Relaxed structures: Fm-3m Co2FeGa(111) on P-3m1 BaMg2As2(0001)

4 cells of Co2FeGa(111) on 3 of BaMg2As2(0001), with [1-10] along [1-100]; the film is strained by −3.2% and −3.2% in the plane and +3.5% along its normal. The learned potential PET-MAD placed the film on the substrate, for up to three pairs of terminations. DFT then relaxed up to 6 Å on each side of the interface, with the rest of the substrate held and the rest of the film rigid, and the same atoms of each slab alone.

The interface (18 As, 9 Ba, 32 Co, 16 Fe, 16 Ga and 18 Mg atoms), relaxed in r2SCAN+rVV10:
109
Lattice="0 7.7389 0 -6.702 -3.8694 0 0 0 50.4" pbc="T T F"
Mg -4.472 -2.578 7.53
Mg -2.239 1.292 7.53
Mg -0.004 5.161 7.53
As -2.237 -1.289 8.107
As -4.471 2.58 8.107
As -0.003 2.58 8.107
Ba -6.7 -3.865 10.304
Ba -4.466 0.005 10.304
Ba -2.232 3.874 10.304
As -4.468 -2.58 12.41
As -2.234 1.29 12.41
As 0 5.159 12.41
Mg -2.234 -1.29 13.209
Mg -4.468 2.58 13.209
Mg 0 2.58 13.209
Mg -4.468 -2.58 15.106
Mg -2.234 1.29 15.106
Mg 0 5.159 15.106
As -2.234 -1.29 15.904
As -4.468 2.58 15.904
As 0 2.58 15.904
Ba -4.468 0 18.022
Ba 0 0 18.022
Ba -2.234 3.869 18.022
As -4.468 -2.58 20.139
As -2.234 1.29 20.139
As 0 5.159 20.139
Mg -2.234 -1.29 20.937
Mg -4.468 2.58 20.937
Mg 0 2.58 20.937
Mg -4.468 -2.58 22.835
Mg -2.234 1.29 22.835
Mg 0 5.159 22.835
As -2.234 -1.29 23.633
As -4.468 2.58 23.633
As 0 2.58 23.633
Ba -4.559 0.047 25.747
Ba -6.698 3.766 25.749
Ba -2.146 3.925 25.749
As -4.466 -2.578 27.667
As -2.235 1.291 27.66
As -6.701 1.292 28.321
Mg -6.683 -2.456 28.991
Mg -3.263 -0.717 28.995
Mg -3.473 3.179 28.991
Co -1.784 5.113 29.949
Co -5.775 -0.227 29.952
Co -5.857 2.857 29.953
Co -2.235 1.291 30.106
Fe -4.471 -2.579 30.769
Fe -1.145 -0.64 31.066
Fe -4.454 1.309 31.064
Fe -1.113 3.203 31.065
Co -6.66 -2.588 31.629
Co -3.385 -0.679 31.631
Co -3.37 3.27 31.63
Co -0.003 5.161 31.828
Ga -5.586 -0.654 32.565
Ga -2.237 1.291 32.592
Ga -5.582 3.233 32.566
Ga -2.247 5.161 32.564
Co -4.472 -2.579 33.368
Co -1.121 -0.645 33.448
Co -4.472 1.29 33.447
Co -1.121 3.225 33.447
Fe -6.697 -2.58 34.262
Fe -3.36 -0.653 34.263
Fe -3.359 3.233 34.262
Fe -0.004 5.159 34.283
Co -5.587 -0.649 35.075
Co -2.238 1.29 35.073
Co -5.587 3.229 35.076
Co -2.242 5.159 35.075
Ga -4.472 -2.58 35.917
Ga -1.121 -0.646 35.917
Ga -4.472 1.289 35.917
Ga -1.121 3.224 35.917
Co -3.356 -0.646 36.762
Co -0.004 1.289 36.762
Co -3.356 3.224 36.762
Co -0.004 5.159 36.762
Fe -5.59 -0.646 37.606
Fe -2.239 1.289 37.606
Fe -5.589 3.224 37.606
Fe -2.239 5.159 37.606
Co -4.472 -2.58 38.451
Co -1.121 -0.646 38.451
Co -4.472 1.289 38.451
Co -1.121 3.224 38.451
Ga -3.356 -0.646 39.296
Ga -0.004 1.289 39.296
Ga -3.356 3.224 39.296
Ga -0.004 5.159 39.296
Co -5.59 -0.646 40.14
Co -2.239 1.289 40.14
Co -5.589 3.224 40.14
Co -2.239 5.159 40.14
Fe -4.472 -2.58 40.985
Fe -1.121 -0.646 40.985
Fe -4.472 1.289 40.985
Fe -1.121 3.224 40.985
Co -3.356 -0.646 41.83
Co -0.004 1.289 41.83
Co -3.356 3.224 41.83
Co -0.004 5.159 41.83
Ga -5.59 -0.646 42.674
Ga -2.239 1.289 42.674
Ga -5.589 3.224 42.674
Ga -2.239 5.159 42.674

The strained slab of Fm-3m Co2FeGa(111) alone (32 Co, 16 Fe and 16 Ga atoms), relaxed in r2SCAN+rVV10:
64
Lattice="0 7.7389 0 -6.702 -3.8694 0 0 0 25.92" pbc="T T F"
Co -5.591 -0.636 6.739
Co -2.239 1.299 6.739
Co -5.591 3.234 6.739
Co -2.24 5.168 6.739
Fe -4.474 -2.571 7.632
Fe -1.123 -0.636 7.632
Fe -4.474 1.299 7.632
Fe -1.123 3.233 7.632
Co -3.357 -0.636 8.28
Co -0.006 1.299 8.28
Co -3.357 3.234 8.28
Co -0.006 5.168 8.28
Ga -5.591 -0.636 9.213
Ga -2.24 1.298 9.213
Ga -5.591 3.233 9.213
Ga -2.24 5.168 9.213
Co -4.474 -2.571 10.052
Co -1.123 -0.637 10.052
Co -4.474 1.298 10.052
Co -1.123 3.233 10.052
Fe -3.358 -0.637 10.88
Fe -0.007 1.297 10.88
Fe -3.358 3.232 10.88
Fe -0.007 5.167 10.88
Co -5.592 -0.638 11.696
Co -2.241 1.297 11.696
Co -5.592 3.232 11.696
Co -2.241 5.166 11.696
Ga -4.475 -2.573 12.538
Ga -1.124 -0.639 12.538
Ga -4.475 1.296 12.538
Ga -1.124 3.231 12.538
Co -3.358 -0.639 13.382
Co -0.007 1.296 13.382
Co -3.358 3.231 13.382
Co -0.007 5.166 13.382
Fe -5.592 -0.639 14.227
Fe -2.241 1.296 14.227
Fe -5.592 3.231 14.227
Fe -2.241 5.166 14.227
Co -4.475 -2.573 15.072
Co -1.124 -0.639 15.072
Co -4.475 1.296 15.072
Co -1.124 3.231 15.072
Ga -3.358 -0.639 15.916
Ga -0.007 1.296 15.916
Ga -3.358 3.231 15.916
Ga -0.007 5.166 15.916
Co -5.592 -0.639 16.761
Co -2.241 1.296 16.761
Co -5.592 3.231 16.761
Co -2.241 5.166 16.761
Fe -4.475 -2.573 17.605
Fe -1.124 -0.639 17.605
Fe -4.475 1.296 17.605
Fe -1.124 3.231 17.605
Co -3.358 -0.639 18.45
Co -0.007 1.296 18.45
Co -3.358 3.231 18.45
Co -0.007 5.166 18.45
Ga -5.592 -0.639 19.295
Ga -2.241 1.296 19.295
Ga -5.592 3.231 19.295
Ga -2.241 5.166 19.295

The interface (18 As, 9 Ba, 32 Co, 16 Fe, 16 Ga and 18 Mg atoms), relaxed in r2SCAN+rVV10:
109
Lattice="0 7.7389 0 -6.702 -3.8694 0 0 0 50.4" pbc="T T F"
Mg -4.472 -2.578 7.336
Mg -2.239 1.292 7.336
Mg -0.004 5.161 7.336
As -2.237 -1.289 7.913
As -4.471 2.58 7.913
As -0.003 2.58 7.913
Ba -6.7 -3.865 10.11
Ba -4.466 0.005 10.11
Ba -2.232 3.874 10.11
As -4.468 -2.58 12.216
As -2.234 1.29 12.216
As 0 5.159 12.216
Mg -2.234 -1.29 13.014
Mg -4.468 2.58 13.014
Mg 0 2.58 13.014
Mg -4.468 -2.58 14.912
Mg -2.234 1.29 14.912
Mg 0 5.159 14.912
As -2.234 -1.29 15.71
As -4.468 2.58 15.71
As 0 2.58 15.71
Ba -4.468 0 17.827
Ba 0 0 17.827
Ba -2.234 3.869 17.827
As -4.468 -2.58 19.945
As -2.234 1.29 19.945
As 0 5.159 19.945
Mg -2.234 -1.29 20.743
Mg -4.468 2.58 20.743
Mg 0 2.58 20.743
Mg -4.468 -2.58 22.64
Mg -2.234 1.29 22.64
Mg 0 5.159 22.64
As -2.234 -1.29 23.439
As -4.468 2.58 23.439
As 0 2.58 23.439
Ba -4.469 -0.002 25.513
Ba -0.002 0.002 25.557
Ba -2.236 3.867 25.59
As -2.09 1.345 27.714
As -4.493 5.01 27.696
As -0.118 5.254 27.685
Mg -2.543 -1.155 28.515
Mg -6.421 -1.081 28.514
Mg -4.441 2.231 28.509
Ga -0.888 5.704 30.347
Ga -1.272 1.764 30.354
Ga -4.512 4.081 30.353
Ga -4.468 -0.019 30.495
Co -3.457 2.005 31.226
Co -0.016 3.71 31.243
Co -3.209 5.838 31.23
Co -6.697 3.846 31.355
Fe -5.54 -1.974 32.001
Fe -2.231 0.024 32.003
Fe -5.614 1.891 32.001
Fe -2.228 3.851 31.988
Co -4.461 -0.02 32.91
Co -1.107 1.917 32.867
Co -4.463 3.846 32.869
Co -1.113 5.787 32.869
Ga -6.7 -0.02 33.711
Ga -3.343 1.919 33.707
Ga -6.696 3.85 33.748
Ga -3.343 5.78 33.708
Co -5.576 -1.948 34.541
Co -2.235 -0.019 34.541
Co -5.575 1.91 34.541
Co -2.229 3.85 34.538
Fe -4.462 -0.02 35.377
Fe -1.112 1.915 35.362
Fe -4.462 3.85 35.362
Fe -1.111 5.783 35.361
Co -6.697 -0.02 36.191
Co -3.346 1.915 36.191
Co -6.697 3.849 36.191
Co -3.346 5.784 36.191
Ga -5.58 -1.955 37.035
Ga -2.229 -0.02 37.035
Ga -5.58 1.915 37.035
Ga -2.229 3.849 37.035
Co -4.463 -0.02 37.88
Co -1.112 1.914 37.88
Co -4.463 3.849 37.88
Co -1.112 5.784 37.88
Fe -6.697 -0.02 38.725
Fe -3.346 1.915 38.725
Fe -6.697 3.849 38.725
Fe -3.346 5.784 38.725
Co -5.58 -1.955 39.569
Co -2.229 -0.02 39.569
Co -5.58 1.915 39.569
Co -2.229 3.849 39.569
Ga -4.463 -0.02 40.414
Ga -1.112 1.914 40.414
Ga -4.463 3.849 40.414
Ga -1.112 5.784 40.414
Co -6.697 -0.02 41.259
Co -3.346 1.915 41.259
Co -6.697 3.849 41.259
Co -3.346 5.784 41.259
Fe -5.58 -1.955 42.103
Fe -2.229 -0.02 42.103
Fe -5.58 1.915 42.103
Fe -2.229 3.849 42.103
Co -4.463 -0.02 42.948
Co -1.112 1.914 42.948
Co -4.463 3.849 42.948
Co -1.112 5.784 42.948

The strained slab of Fm-3m Co2FeGa(111) alone (32 Co, 16 Fe and 16 Ga atoms), relaxed in r2SCAN+rVV10:
64
Lattice="0 7.7389 0 -6.702 -3.8694 0 0 0 25.92" pbc="T T F"
Ga -4.468 -0.025 6.77
Ga -1.117 1.909 6.77
Ga -4.468 3.844 6.77
Ga -1.117 5.779 6.77
Co -3.35 1.91 7.625
Co 0.001 3.845 7.625
Co -3.35 5.779 7.625
Co 0.001 7.714 7.625
Fe -5.584 -1.958 8.31
Fe -2.233 -0.023 8.31
Fe -5.584 1.911 8.31
Fe -2.233 3.846 8.31
Co -4.466 -0.022 9.241
Co -1.115 1.913 9.241
Co -4.466 3.847 9.241
Co -1.115 5.782 9.241
Ga -6.7 -0.022 10.065
Ga -3.349 1.912 10.065
Ga -6.7 3.847 10.065
Ga -3.349 5.782 10.065
Co -5.583 -1.957 10.886
Co -2.232 -0.022 10.886
Co -5.583 1.913 10.886
Co -2.232 3.847 10.886
Fe -4.466 -0.022 11.713
Fe -1.115 1.913 11.713
Fe -4.466 3.847 11.713
Fe -1.115 5.782 11.713
Co -6.7 -0.022 12.538
Co -3.349 1.913 12.538
Co -6.7 3.848 12.538
Co -3.349 5.782 12.538
Ga -5.583 -1.957 13.382
Ga -2.232 -0.022 13.382
Ga -5.583 1.913 13.382
Ga -2.232 3.847 13.382
Co -4.466 -0.022 14.227
Co -1.115 1.913 14.227
Co -4.466 3.847 14.227
Co -1.115 5.782 14.227
Fe -6.7 -0.022 15.072
Fe -3.349 1.913 15.072
Fe -6.7 3.848 15.072
Fe -3.349 5.782 15.072
Co -5.583 -1.957 15.916
Co -2.232 -0.022 15.916
Co -5.583 1.913 15.916
Co -2.232 3.847 15.916
Ga -4.466 -0.022 16.761
Ga -1.115 1.913 16.761
Ga -4.466 3.847 16.761
Ga -1.115 5.782 16.761
Co -6.7 -0.022 17.605
Co -3.349 1.913 17.605
Co -6.7 3.848 17.605
Co -3.349 5.782 17.605
Fe -5.583 -1.957 18.45
Fe -2.232 -0.022 18.45
Fe -5.583 1.913 18.45
Fe -2.232 3.847 18.45
Co -4.466 -0.022 19.295
Co -1.115 1.913 19.295
Co -4.466 3.847 19.295
Co -1.115 5.782 19.295
